Relaxed structures from a DFT study of these cases:
- an O vacancy with added N near the interface of amorphous Al2O3 on amorphous InGaZn4O7
- an O vacancy near the interface of amorphous Al2O3 on amorphous InGaZn4O7

They can include metastable forms and reference structures, such as a clean host or a free molecule. Learned potentials proposed many of the starting structures, and made any amorphous part.

A periodic cell (Al52Ga11In11NO154Zn44, net moment 1 μB), relaxed in r2SCAN:
273
Lattice="11 0 0 0 11 0 0 0 25.5228" pbc="T T T"
Al 3.612 1.384 0.065
O 8.449 7.616 0.134
Zn 0.545 1.385 0.223
In 7.229 5.642 0.303
Al 10.635 4.595 0.362
Zn 2.185 7.035 0.422
Zn 5.057 8.7 0.426
Ga 6.645 0.52 0.51
Zn 10.438 7.86 0.454
N 5.518 4.367 0.615
O 7.038 9.749 0.585
O 3.178 8.913 0.786
O 2.945 5.643 1.429
O 5.968 7.218 1.38
Zn 8.619 2.297 1.464
O 3.953 1.833 1.72
O 10.44 1.583 1.826
O 0.871 7.628 2.047
O 6.885 1.351 2.126
O 10.863 4.49 2.138
In 7.724 8.353 2.115
O 7.878 3.944 2.17
In 5.756 3.236 2.422
Zn 4.451 6.487 2.373
Zn 1.351 5.714 2.603
Zn 2.353 8.912 2.652
O 8.885 6.764 2.821
Zn 10.734 10.925 2.809
O 9.504 9.452 2.891
O 1.677 10.696 3.038
Ga 3.055 0.958 3.075
Zn 0.347 2.804 3.179
O 4.827 4.938 3.459
Zn 10.474 7.756 3.514
O 3.786 7.911 3.617
O 6.929 9.521 3.643
In 8.982 4.861 3.672
Zn 6.326 0.561 3.819
O 2.17 2.441 3.836
O 4.411 10.974 3.836
O 5.49 2.491 4.429
O 1.917 5.466 4.479
Zn 5.237 8.961 4.46
Ga 8.647 9.993 4.567
O 10.227 3.356 4.729
In 3.403 3.869 4.724
O 10.297 0.161 4.803
O 0.916 8.37 4.808
Zn 5.707 5.801 4.935
Zn 2.604 7.29 5.071
O 9.967 6.249 5.233
O 7.669 0.41 5.329
O 7.548 5.028 5.29
Zn 1.018 10.319 5.264
O 6.378 7.411 5.643
Zn 4.349 0.592 5.689
In 0.382 4.796 5.818
O 8.954 8.636 5.784
Zn 9.457 1.577 5.888
Ga 8.159 6.859 5.934
O 2.489 0.271 6.168
In 6.485 3.265 6.186
O 4.65 4.632 6.171
O 5.029 9.773 6.233
In 10.783 7.916 6.591
O 1.877 3.58 6.687
O 3.29 7.711 6.822
Zn 6.665 10.784 6.89
Zn 1.556 1.655 7.019
O 5.456 1.467 7.069
O 8.236 2.459 7.127
Zn 5.399 8.161 7.274
Zn 2.932 9.615 7.34
O 0.824 9.508 7.392
O 0.641 6.166 7.496
O 10.749 1.488 7.593
O 8.754 6.907 7.775
Zn 4.721 5.098 8.039
O 6.304 4.037 8.24
Zn 2.405 6.806 8.24
O 6.778 9.612 8.421
Zn 9.731 2.869 8.524
Ga 2.014 3.842 8.544
Zn 4.266 1.178 8.569
O 5.611 6.758 8.569
Zn 0.097 10.825 8.6
Zn 7.014 2.311 8.756
O 2.618 2.132 8.922
Zn 7.34 5.638 8.852
Zn 10.28 5.736 8.95
O 3.888 10.297 8.924
O 3.15 5.122 9.177
In 8.369 8.513 9.167
O 8.838 4.475 9.334
O 0.431 3.991 9.431
O 9.563 10.14 9.677
O 5.715 1.386 9.939
O 2.405 7.726 9.877
O 8.583 2.04 10.053
Zn 5.722 10.228 10.062
O 1.198 10.971 10.233
O 10.455 7.152 10.27
O 7.548 7.08 10.445
Zn 5.545 7.289 10.414
In 2.876 9.616 10.678
Ga 8.597 0.372 10.799
In 2.162 1.703 10.979
Ga 8.447 3.68 11.075
Ga 1.102 7.27 11.054
Zn 3.487 5.119 11.222
O 6.629 3.91 11.338
O 4.794 8.856 11.266
O 7.222 10.339 11.319
Ga 5.447 2.476 11.376
Zn 0.428 4.403 11.371
Zn 10.826 10.001 11.382
O 3.752 3.198 11.6
Zn 9.006 6.95 11.736
O 3.484 0.318 11.827
O 9.622 4.932 11.835
O 1.715 5.776 12.05
O 4.955 6.142 11.958
O 1.207 8.822 12.043
O 9.804 0.422 12.174
O 0.75 2.667 12.171
O 9.4 8.64 12.672
Zn 6.499 5.311 12.751
O 8.46 2.629 12.861
Zn 4.747 7.843 12.982
Zn 7.753 9.588 13.007
O 5.657 1.611 13.114
Ga 10.191 1.987 13.12
Al 4.138 0.538 13.418
O 8.017 6.224 13.614
Zn 0.026 8.586 13.672
Zn 9.679 5.271 13.777
Zn 4.297 3.291 13.936
O 3.012 7.537 13.861
Al 2 6.081 13.993
Ga 7.116 2.423 14.09
Zn 1.584 2.667 14.136
O 6.346 8.303 14.124
O 2.713 4.436 14.209
O 0.218 6.665 14.214
O 3.222 1.67 14.309
O 6.186 4.072 14.308
O 4.24 9.985 14.332
O 0.208 1.237 14.408
O 10.508 3.708 14.383
O 7.213 10.628 14.596
O 1.242 9.614 14.836
Al 2.867 8.922 14.923
Al 7.602 7.311 14.962
Al 5.798 9.747 15.246
Al 0.364 10.986 15.542
O 7.782 1.889 15.752
O 9.077 7.802 15.852
Al 8.125 0.184 15.965
Al 5.885 4.756 16.024
O 4.369 5.717 15.954
O 1.831 6.034 15.973
Al 0.173 6.713 16.039
O 9.707 10.416 15.953
O 4.584 3.263 16.122
Al 10.736 3.755 16.099
Al 2.972 4.434 16.088
O 1.482 3.254 16.233
O 6.909 6.344 16.259
O 5.322 0.158 16.554
O 10.087 5.406 16.57
O 3.205 8.418 16.574
O 6.405 8.905 16.699
O 7.359 4.127 16.989
Al 9.742 8.966 16.968
O 0.899 0.512 17.054
Al 4.816 1.794 17.059
O 0.341 8.192 17.071
O 9.836 2.829 17.234
Al 3.491 6.506 17.337
Al 1.605 1.985 17.493
Al 7.942 2.509 17.523
Al 8.473 5.409 17.453
O 7.727 0.052 17.723
Al 6.408 7.469 17.791
Al 1.936 8.667 17.814
O 3.275 1.533 17.909
O 3.062 4.743 17.864
Al 6.07 10.267 17.98
O 6.126 2.347 18.2
O 5.044 6.489 18.38
O 7.751 6.597 18.607
O 2.441 7.207 18.604
O 9.436 9.412 18.665
O 2.231 10.047 18.829
O 1.078 2.94 18.886
O 9.151 4.577 19.043
O 5.91 8.815 19.044
O 8.757 1.913 19.117
Al 10.179 3.068 19.082
Al 8.919 0.144 19.248
Al 3.322 0.367 19.248
O 5.079 0.135 19.355
Al 2.472 4.188 19.384
Al 5.663 3.077 19.707
O 3.88 3.122 20.023
O 1.137 5.274 20.044
Al 5.15 5.978 20.05
Al 8.267 5.663 20.099
O 0.725 8.417 20.112
Al 10.005 8.51 20.057
O 10.664 0.24 20.24
O 6.405 4.678 20.332
Al 2.025 6.966 20.309
Al 1.188 10.143 20.409
O 9.392 6.974 20.51
Al 4.972 8.703 20.544
O 3.531 5.648 20.59
O 7.726 10.795 20.556
O 2.421 0.446 20.786
Al 6.09 0.368 20.919
O 10.539 3.017 20.931
O 3.251 8.402 20.955
O 5.835 2.095 21.142
O 5.806 7.206 21.148
Al 0.639 4.309 21.396
O 9.503 9.18 21.632
Al 10.74 1.406 21.667
O 5.27 9.987 21.685
Al 4.1 2.688 21.811
O 2.264 3.717 22.039
O 8.276 5.511 21.995
O 1.804 6.675 22.114
Al 9.002 7.372 22.2
Al 8.375 10.452 22.236
O 0.927 10.074 22.363
O 9.25 1.061 22.526
O 4.781 4.189 22.533
Al 6.533 4.589 22.502
Al 3.314 5.404 22.475
Al 2.326 0.341 22.596
Al 2.9 8.136 22.733
O 3.927 1.183 22.753
O 1.059 1.646 22.931
O 10.839 4.847 22.886
O 7.579 8.027 22.947
O 6.815 0.35 22.952
O 7.744 3.358 23.039
Al 5.892 7.358 23.036
O 4.157 6.931 23.119
Al 9.113 4.535 23.279
O 10.4 7.498 23.288
Al 10.606 9.321 23.419
Al 5.03 10.604 23.403
Al 7.9 1.674 23.505
O 3.226 9.877 23.488
Al 0.831 6.384 23.655
Al 1.705 3.291 23.813
O 6.476 5.824 23.785
O 8.94 9.928 23.914
O 2.313 5.117 24.043
O 5.73 8.903 24.124
O 1.902 7.891 24.229
Al 7.668 8.882 24.583
O 3.121 2.809 24.756
O 9.043 4.702 25.044
Al 2.085 9.606 25.03
O 5.037 0.434 25.084
O 0.408 3.21 25.087
O 0.261 9.534 25.121
O 7.933 1.598 25.239
O 2.146 0.383 25.43
O 0.306 6.14 25.394
Zn 3.714 4.529 25.476

A periodic cell (Al52Ga11In11NO154Zn44, net moment 1 μB), relaxed in r2SCAN:
273
Lattice="11 0 0 0 11 0 0 0 25.5228" pbc="T T T"
Al 3.568 1.347 0.018
Zn 3.438 4.407 0.102
Zn 0.55 1.346 0.216
O 8.557 7.74 0.233
N 5.323 3.888 0.272
Al 10.624 4.589 0.32
Zn 5.07 8.631 0.336
Zn 2.233 6.966 0.383
Zn 10.524 7.89 0.444
Ga 6.617 0.496 0.517
O 6.963 9.715 0.577
O 3.201 8.847 0.79
In 7.596 5.816 0.859
O 5.97 7.155 1.387
Zn 8.594 2.278 1.469
O 2.89 5.621 1.519
O 3.902 1.812 1.693
O 10.409 1.554 1.862
O 6.844 1.351 2.133
O 7.736 3.963 2.124
O 10.752 4.503 2.139
O 0.8 7.628 2.107
In 7.712 8.489 2.142
In 5.636 3.175 2.334
Zn 4.419 6.504 2.392
Zn 1.253 5.722 2.607
Zn 2.334 8.894 2.623
O 8.587 6.615 2.666
Zn 10.705 10.902 2.835
O 9.499 9.383 2.98
O 1.646 10.667 3.045
Ga 3.011 0.941 3.064
Zn 0.315 2.804 3.156
O 4.837 4.896 3.382
Zn 10.452 7.716 3.579
O 3.764 7.911 3.624
In 8.927 4.804 3.698
O 6.908 9.582 3.684
O 2.139 2.447 3.8
O 4.376 10.979 3.833
Zn 6.289 0.604 3.857
O 5.451 2.496 4.409
O 1.899 5.476 4.464
Zn 5.202 8.975 4.462
Ga 8.625 10.026 4.63
O 10.199 3.363 4.731
In 3.376 3.868 4.701
O 10.266 0.165 4.822
Zn 5.706 5.772 4.878
O 0.896 8.376 4.874
O 9.93 6.302 5.063
Zn 2.577 7.303 5.083
O 7.536 5.019 5.314
Zn 0.996 10.319 5.276
O 7.644 0.446 5.366
O 6.34 7.401 5.598
Zn 4.303 0.581 5.692
In 0.356 4.831 5.784
O 8.914 8.644 5.809
Zn 9.433 1.587 5.924
Ga 8.114 6.872 5.934
O 4.626 4.654 6.128
O 2.451 0.274 6.168
In 6.438 3.25 6.194
O 5.015 9.779 6.23
In 10.737 7.956 6.642
O 1.841 3.595 6.66
O 3.268 7.724 6.829
Zn 6.625 10.803 6.92
Zn 1.532 1.665 7.025
O 5.406 1.473 7.055
O 8.204 2.484 7.14
Zn 5.371 8.165 7.264
O 0.581 6.175 7.449
O 0.795 9.534 7.426
Zn 2.886 9.62 7.371
O 10.72 1.503 7.592
O 8.752 6.909 7.748
Zn 4.683 5.119 8.006
O 6.25 4.041 8.229
Zn 2.363 6.805 8.226
O 6.753 9.598 8.418
Zn 9.715 2.884 8.538
Ga 1.986 3.847 8.524
O 5.597 6.76 8.549
Zn 4.246 1.197 8.585
Zn 0.072 10.857 8.626
Zn 7.004 2.348 8.784
O 2.574 2.13 8.885
Zn 7.3 5.631 8.863
O 3.863 10.312 8.925
Zn 10.243 5.734 8.953
O 3.115 5.137 9.144
In 8.351 8.518 9.184
O 8.796 4.481 9.336
O 0.4 4.014 9.404
O 9.535 10.156 9.671
O 2.357 7.747 9.846
O 5.705 1.393 9.934
O 8.571 2.051 10.061
Zn 5.697 10.232 10.066
O 10.425 7.17 10.243
O 1.176 10.982 10.246
O 7.527 7.074 10.434
Zn 5.522 7.285 10.403
In 2.851 9.618 10.684
Ga 8.573 0.381 10.805
In 2.155 1.706 10.972
Ga 1.072 7.28 11.042
Ga 8.429 3.687 11.097
Zn 3.467 5.114 11.227
O 4.769 8.85 11.248
O 6.608 3.916 11.332
O 7.207 10.328 11.307
Ga 5.42 2.484 11.378
Zn 0.414 4.409 11.362
Zn 10.796 10.004 11.399
O 3.716 3.192 11.505
Zn 8.982 6.953 11.74
O 3.49 0.322 11.809
O 9.612 4.947 11.824
O 4.938 6.144 11.944
O 1.698 5.784 12.027
O 1.195 8.826 12.032
O 0.734 2.675 12.144
O 9.78 0.437 12.176
O 9.404 8.66 12.632
Zn 6.475 5.313 12.757
O 8.456 2.65 12.863
Zn 4.737 7.848 12.978
Zn 7.744 9.583 13.004
O 5.649 1.623 13.11
Ga 10.19 2 13.12
Al 4.131 0.538 13.407
O 8.008 6.238 13.592
Zn 0.013 8.599 13.674
Zn 9.67 5.282 13.777
O 3.005 7.54 13.852
Zn 4.32 3.272 14.038
Al 1.994 6.082 13.988
Ga 7.118 2.427 14.097
Zn 1.588 2.692 14.119
O 6.346 8.319 14.091
O 2.739 4.445 14.187
O 0.203 6.68 14.185
O 3.211 1.672 14.286
O 6.191 4.078 14.312
O 4.232 9.984 14.318
O 0.224 1.242 14.385
O 10.527 3.72 14.359
O 7.22 10.63 14.585
O 1.242 9.62 14.824
Al 2.862 8.92 14.926
Al 7.585 7.317 14.953
Al 5.793 9.761 15.235
Al 0.373 0 15.533
O 7.798 1.886 15.745
O 9.063 7.83 15.823
O 1.803 6.015 15.93
O 9.721 10.423 15.94
Al 8.134 0.18 15.959
Al 5.897 4.776 16.036
O 4.361 5.723 15.975
Al 0.168 6.721 16.015
O 4.599 3.264 16.139
Al 10.76 3.77 16.079
Al 2.959 4.471 16.098
O 1.502 3.264 16.212
O 6.866 6.362 16.226
O 5.341 0.165 16.525
O 10.092 5.413 16.537
O 3.192 8.418 16.576
O 6.357 8.889 16.681
O 0.912 0.532 17.038
O 7.386 4.141 16.959
Al 9.742 8.97 16.96
Al 4.845 1.789 17.081
O 0.337 8.185 17.057
O 9.859 2.843 17.203
Al 3.54 6.517 17.391
Al 1.63 2 17.478
Al 7.963 2.529 17.51
Al 8.526 5.38 17.485
O 7.741 0 17.706
Al 6.449 7.461 17.789
Al 1.924 8.656 17.818
O 3.287 1.519 17.897
O 3.06 4.767 17.875
Al 6.08 10.24 17.952
O 6.169 2.32 18.197
O 5.053 6.553 18.417
O 7.801 6.596 18.562
O 2.444 7.212 18.619
O 9.485 9.421 18.663
O 2.192 10.041 18.836
O 1.107 2.955 18.864
O 9.188 4.562 19.026
O 8.793 1.894 19.069
Al 10.212 3.063 19.06
O 6.024 8.819 19.07
Al 8.938 0.134 19.23
Al 3.309 0.346 19.23
O 5.066 0.101 19.29
Al 2.51 4.193 19.412
Al 5.727 3.089 19.713
O 3.922 3.118 20.002
O 6.483 4.674 20.05
O 1.179 5.288 20.074
Al 8.232 5.579 20.122
Al 5.236 5.932 20.063
Al 10.009 8.484 20.055
O 0.738 8.406 20.167
O 10.652 0.24 20.274
Al 2.072 6.962 20.333
O 9.371 6.955 20.448
Al 1.17 10.149 20.428
O 7.744 10.822 20.548
O 3.614 5.601 20.612
Al 5.076 8.65 20.559
O 2.439 0.438 20.787
Al 6.08 0.354 20.811
O 10.558 3.019 20.884
O 3.358 8.338 20.973
O 5.81 2.047 21.127
O 5.914 7.162 21.179
Al 0.632 4.302 21.401
O 9.48 9.148 21.636
O 5.316 9.996 21.649
Al 10.708 1.448 21.668
Al 4.063 2.651 21.78
O 2.307 3.675 21.995
O 8.495 5.449 21.995
O 1.918 6.652 22.137
Al 9.101 7.227 22.178
Al 8.397 10.488 22.216
O 0.941 10.073 22.369
O 9.208 1.125 22.529
Al 3.32 5.336 22.48
Al 2.311 0.342 22.598
O 4.669 4.071 22.722
O 3.919 1.162 22.783
Al 3.031 8.058 22.755
O 1.019 1.643 22.926
O 6.839 0.292 23.031
O 0.153 4.701 23.024
Al 6.014 7.179 23.052
O 7.714 7.743 23.107
O 4.279 6.806 23.17
O 10.504 7.454 23.237
O 7.315 3.266 23.449
Al 10.618 9.274 23.364
Al 5.062 10.6 23.361
O 3.279 9.832 23.483
Al 7.891 1.622 23.59
Al 8.227 4.788 23.552
Al 0.88 6.306 23.639
Al 1.528 3.372 23.747
O 8.951 9.897 23.878
Al 5.806 4.058 24.015
O 2.381 5.121 24.099
O 6.646 5.648 24.091
O 5.808 8.82 24.062
O 1.986 7.847 24.232
Al 7.705 8.844 24.567
O 2.938 2.746 24.76
Al 2.117 9.549 24.993
O 5.029 0.427 25.074
O 0.292 9.492 25.072
O 0.378 3.163 25.182
O 8.986 4.763 25.153
O 8.038 1.439 25.316
O 0.342 6.133 25.42
O 2.137 0.304 25.455

A periodic cell (Al52Ga11In11NO154Zn44, charge +3, net moment 2 μB), relaxed in r2SCAN:
273
Lattice="11 0 0 0 11 0 0 0 25.5228" pbc="T T T"
Zn 3.423 4.539 0.027
O 2.198 0.449 0.062
Al 3.628 1.487 0.144
N 5.515 4.301 0.058
O 8.579 7.774 0.221
Zn 0.547 1.381 0.301
Al 10.819 4.599 0.447
Zn 2.203 7.12 0.455
Zn 5.054 8.623 0.457
Ga 6.639 0.557 0.577
Zn 10.542 7.964 0.569
O 7.03 9.793 0.687
O 3.185 8.924 0.811
In 7.826 5.84 0.891
O 3.012 5.706 1.446
O 6.073 7.173 1.387
Zn 8.628 2.351 1.462
O 3.995 2.053 1.768
O 10.416 1.623 1.878
O 0.888 7.652 2.121
O 6.892 1.425 2.178
O 7.741 4.02 2.152
O 10.927 4.519 2.215
In 7.769 8.494 2.198
Zn 4.528 6.532 2.425
In 5.73 3.189 2.577
Zn 1.407 5.767 2.675
O 8.749 6.631 2.657
Zn 2.396 8.971 2.718
Zn 10.775 10.938 2.849
O 9.578 9.401 2.953
O 1.713 10.76 2.974
Ga 3.077 1.019 3.105
Zn 0.369 2.803 3.241
O 4.876 4.91 3.414
Zn 10.528 7.752 3.642
O 3.833 7.932 3.621
O 6.977 9.596 3.715
O 4.449 0.019 3.78
O 2.194 2.489 3.846
In 8.989 4.834 3.769
Zn 6.369 0.568 3.891
O 5.47 2.481 4.543
O 1.986 5.509 4.509
Zn 5.276 8.968 4.501
Ga 8.712 10.056 4.636
O 10.335 0.197 4.811
O 10.241 3.38 4.768
In 3.398 3.878 4.829
Zn 5.744 5.805 4.945
O 0.978 8.405 4.879
O 10.006 6.3 5.079
Zn 2.653 7.337 5.12
O 7.577 5.05 5.336
O 7.721 0.463 5.374
Zn 1.017 10.339 5.381
O 6.409 7.444 5.601
Zn 4.392 0.634 5.682
O 9.024 8.639 5.745
In 0.418 4.85 5.822
Zn 9.496 1.609 5.942
Ga 8.175 6.913 5.971
O 2.539 0.314 6.141
O 4.698 4.691 6.175
O 5.065 9.821 6.221
In 6.507 3.276 6.272
O 1.926 3.611 6.663
In 10.799 7.963 6.695
O 3.364 7.746 6.843
Zn 6.694 10.827 6.936
O 5.491 1.478 7.096
Zn 1.619 1.67 7.053
O 8.271 2.493 7.161
Zn 5.464 8.213 7.299
Zn 2.996 9.652 7.341
O 0.872 9.576 7.386
O 0.665 6.184 7.469
O 10.796 1.52 7.575
O 8.862 6.972 7.75
Zn 4.75 5.13 8.062
Zn 2.453 6.819 8.229
O 6.3 4.032 8.284
O 6.806 9.567 8.383
Zn 9.79 2.892 8.541
Ga 2.048 3.859 8.539
O 5.678 6.767 8.546
Zn 4.308 1.201 8.599
Zn 0.142 10.876 8.617
Zn 7.067 2.33 8.808
O 2.646 2.147 8.902
Zn 7.354 5.626 8.912
O 3.927 10.316 8.923
Zn 10.3 5.739 8.97
O 3.172 5.143 9.167
O 8.856 4.482 9.325
In 8.395 8.534 9.25
O 0.456 4.008 9.4
O 9.622 10.158 9.642
O 2.397 7.753 9.842
O 5.77 1.363 9.95
Zn 5.737 10.216 10.043
O 8.649 2.043 10.051
O 10.468 7.176 10.248
O 1.232 10.984 10.237
O 7.578 7.046 10.445
Zn 5.577 7.283 10.402
In 2.9 9.614 10.671
Ga 8.64 0.366 10.764
In 2.203 1.7 10.976
Ga 1.118 7.273 11.036
Ga 8.481 3.67 11.088
Zn 3.509 5.109 11.219
O 4.815 8.846 11.238
O 7.315 10.222 11.196
O 6.657 3.896 11.311
Ga 5.477 2.462 11.375
Zn 0.479 4.376 11.365
Zn 10.868 10.012 11.391
O 3.779 3.188 11.59
Zn 9.039 6.912 11.741
O 3.523 0.31 11.805
O 9.677 4.913 11.804
O 4.984 6.123 11.925
O 1.744 5.772 12.014
O 1.246 8.82 12.029
O 0.765 2.632 12.149
O 9.787 0.384 12.19
Zn 6.511 5.281 12.733
O 9.444 8.601 12.661
O 8.469 2.614 12.841
Zn 4.758 7.815 12.938
Zn 7.831 9.594 12.941
O 5.682 1.571 13.088
Ga 10.202 1.962 13.113
Al 4.16 0.52 13.4
O 8.054 6.169 13.562
Zn 9.727 5.227 13.746
Zn 0.069 8.559 13.651
O 3.048 7.51 13.844
Zn 4.285 3.276 13.9
Al 2.018 6.066 13.965
O 6.407 8.281 14.019
Ga 7.121 2.397 14.062
Zn 1.594 2.617 14.115
O 2.706 4.412 14.186
O 0.237 6.627 14.159
O 3.244 1.645 14.3
O 10.523 3.635 14.335
O 6.163 4.03 14.282
O 4.279 9.957 14.302
O 0.212 1.181 14.397
O 7.269 10.64 14.525
O 1.279 9.563 14.829
Al 7.65 7.286 14.878
Al 2.906 8.891 14.907
Al 5.875 9.701 15.105
Al 0.391 10.926 15.524
O 7.792 1.877 15.724
O 9.131 7.714 15.812
Al 8.207 0.184 15.889
O 4.362 5.7 15.925
O 1.828 6.033 15.949
Al 5.851 4.706 15.99
Al 0.147 6.69 15.981
O 9.74 10.342 15.953
O 4.563 3.237 16.142
Al 10.736 3.679 16.051
Al 2.957 4.432 16.058
O 1.491 3.222 16.207
O 6.933 6.282 16.154
O 10.081 5.334 16.46
O 6.544 8.877 16.542
O 5.317 0.135 16.553
O 3.22 8.396 16.57
O 0.95 0.461 17.024
O 7.302 4.084 17.006
Al 9.719 8.891 16.98
Al 4.794 1.763 17.068
O 0.327 8.138 17.067
O 9.839 2.757 17.195
Al 8.446 5.413 17.247
Al 3.482 6.508 17.307
Al 1.616 1.948 17.451
Al 7.937 2.461 17.51
O 7.784 0.051 17.66
Al 6.407 7.459 17.658
O 3.039 4.759 17.836
Al 1.913 8.637 17.769
Al 6.191 10.212 17.786
O 3.274 1.488 17.974
O 6.101 2.242 18.24
O 5.067 6.494 18.309
O 7.845 6.678 18.419
O 2.459 7.222 18.623
O 9.338 9.278 18.69
O 1.07 2.916 18.839
O 5.856 8.862 18.84
O 9.151 4.557 18.93
O 2.088 9.979 18.866
Al 10.164 3.041 19.035
O 8.755 1.885 19.111
Al 8.888 0.097 19.248
Al 3.15 0.32 19.3
Al 2.419 4.137 19.298
Al 5.682 3.166 19.664
O 4.817 10.91 19.734
Al 8.119 5.615 19.819
O 3.898 3.254 20.014
Al 5.158 6.131 20.024
O 1.192 5.245 20.081
Al 9.81 8.272 20.081
O 6.461 4.813 20.165
O 0.552 8.266 20.178
O 10.541 0.138 20.252
Al 2.005 6.97 20.314
Al 4.843 9.016 20.315
Al 1.042 10.011 20.426
O 7.626 10.832 20.537
O 3.59 5.804 20.678
O 9.127 6.737 20.701
O 2.169 0.473 20.776
O 10.58 2.978 20.903
O 5.766 7.474 20.972
O 3.155 8.587 20.958
Al 6.032 0.435 21.068
O 5.847 2.212 21.131
Al 0.662 4.268 21.408
Al 10.764 1.356 21.62
O 9.238 9.007 21.601
Al 4.116 2.803 21.785
O 5.377 9.793 21.88
O 2.326 3.706 22.062
O 1.821 6.742 22.147
Al 8.37 10.454 22.151
Al 8.809 7.283 22.378
O 0.828 10.029 22.379
Al 2.286 0.36 22.548
O 9.296 0.993 22.522
Al 3.384 5.558 22.489
O 3.953 1.186 22.613
O 4.879 4.31 22.593
O 8.041 5.569 22.675
Al 5.707 8.084 22.69
Al 2.833 8.245 22.723
Al 6.617 4.469 22.827
O 6.779 0.437 22.92
O 10.859 4.809 22.923
O 1.051 1.646 22.972
O 4.242 7.13 23.121
O 7.873 3.253 23.163
O 7.376 7.874 23.212
O 10.331 7.494 23.342
Al 9.185 4.482 23.49
Al 10.563 9.307 23.496
O 3.165 9.999 23.528
Al 4.986 10.75 23.493
Al 8 1.57 23.569
Al 0.825 6.435 23.669
Al 1.731 3.267 23.773
O 8.856 9.91 23.868
O 2.344 5.186 24.018
O 1.875 7.972 24.248
O 5.68 9.169 24.241
O 3.196 2.846 24.7
Al 7.61 8.927 24.672
O 6.326 4.916 24.824
O 5.061 0.626 25.121
Al 2.091 9.692 25.078
O 0.561 3.225 25.161
O 0.255 9.639 25.167
O 8.006 1.52 25.3
O 9.178 4.625 25.26
O 0.371 6.179 25.439
